Relaxed surfaces of MgF2Se2Sr2 (I4/mmm)

Miller indices refer to the conventional cell with roughly a = 4.2 Å, c = 15.1 Å. A slab's termination, or an adsorbate's site, needn't be the most stable one. Unless it was free, the lattice is the bulk crystal's, which may come from another functional.

A (110) slab (8 F, 4 Mg, 8 Se and 8 Sr atoms), relaxed in r2SCAN with the first 12 atoms held:
28
Lattice="6.0308 0 0 -3.0154 7.9822 0 0 0 27.4617" pbc="T T F"
Mg 3.015 0 12.223
Sr 0 2.216 12.223
Se 3.015 2.62 12.223
Se 0 5.362 12.223
Sr 3.015 5.766 12.223
F 1.508 0 13.731
F 4.523 0 13.731
Mg 0 0 15.239
Sr 3.015 2.216 15.239
Se 0 2.62 15.239
Se 3.015 5.362 15.239
Sr 0 5.766 15.239
F 3.807 0 8.798
Se 0.035 2.491 8.956
Se 3.051 5.492 8.956
Sr 3.027 2.322 9.185
Sr 0.012 5.66 9.185
Mg 5.725 0 9.493
F 1.492 0 10.803
F 4.846 0 11.229
F 1.831 0 16.233
F 4.508 0 16.659
Mg 2.71 0 17.969
Sr 0.012 2.322 18.277
Sr 3.027 5.66 18.277
Se 3.051 2.491 18.505
Se 0.035 5.492 18.505
F 0.791 0 18.663

A (110) slab (8 F, 4 Mg, 8 Se and 8 Sr atoms), relaxed in r2SCAN with the first 14 atoms held:
28
Lattice="6.0308 0 0 -3.0154 7.9822 0 0 0 25.954" pbc="T T F"
Mg 3.015 0 10.715
Sr 0 2.216 10.715
Se 3.015 2.62 10.715
Se 0 5.362 10.715
Sr 3.015 5.766 10.715
F 1.508 0 12.223
F 4.523 0 12.223
Mg 0 0 13.731
Sr 3.015 2.216 13.731
Se 0 2.62 13.731
Se 3.015 5.362 13.731
Sr 0 5.766 13.731
F 1.508 0 15.239
F 4.523 0 15.239
Se 0 2.421 7.29
Se 3.015 5.562 7.29
Sr 3.015 2.519 7.741
Sr 0 5.463 7.741
Mg 0 0 8.033
F 1.406 0 9.373
F 4.625 0 9.373
Se 3.015 2.752 16.742
Se 0 5.23 16.742
Mg 3.015 0 16.827
Sr 0 1.955 16.98
Sr 3.015 6.027 16.98
F 1.337 0 17.795
F 4.694 0 17.795

A (001) slab (4 F, 2 Mg, 4 Se and 4 Sr atoms), relaxed in r2SCAN:
14
Lattice="4.2644 0 0 0 4.2644 0 0 0 28.6226" pbc="T T F"
Se 0 0 7.661
Sr 2.132 2.132 8.21
Mg 0 0 10.276
F 2.132 0 10.309
F 0 2.132 10.309
Sr 2.132 2.132 12.558
Se 0 0 12.922
Se 2.132 2.132 15.701
Sr 0 0 16.065
F 2.132 0 18.313
F 0 2.132 18.313
Mg 2.132 2.132 18.347
Sr 0 0 20.413
Se 2.132 2.132 20.962

A (112) slab (8 F, 4 Mg, 8 Se and 8 Sr atoms), relaxed in r2SCAN with the first 8 atoms held:
28
Lattice="6.0308 0 0 0 8.5328 0 0 0 26.6834" pbc="T T F"
Mg 3.015 7.467 11.931
Sr 0 1.007 12.714
Se 3.015 1.386 12.857
F 1.508 6.934 13.342
F 4.523 6.934 13.342
Se 0 3.95 13.826
Sr 3.015 4.329 13.969
Mg 0 6.402 14.752
Se 5.91 6.409 7.974
Sr 2.817 6.74 8.396
F 3.74 0.381 8.522
Mg 5.562 0.027 9.214
Se 5.981 2.425 9.855
Sr 2.91 2.121 9.961
F 1.843 8.047 10.421
Se 2.953 5.027 10.898
F 4.857 7.846 10.921
Sr 5.953 5.379 11.001
Sr 2.938 8.49 15.682
Se 5.968 0.309 15.785
F 1.841 6.023 15.763
F 4.858 5.822 16.262
Sr 5.925 3.215 16.722
Se 2.965 2.911 16.828
Mg 2.547 5.309 17.47
F 0.725 4.955 18.161
Sr 5.833 7.128 18.287
Se 2.895 7.46 18.709
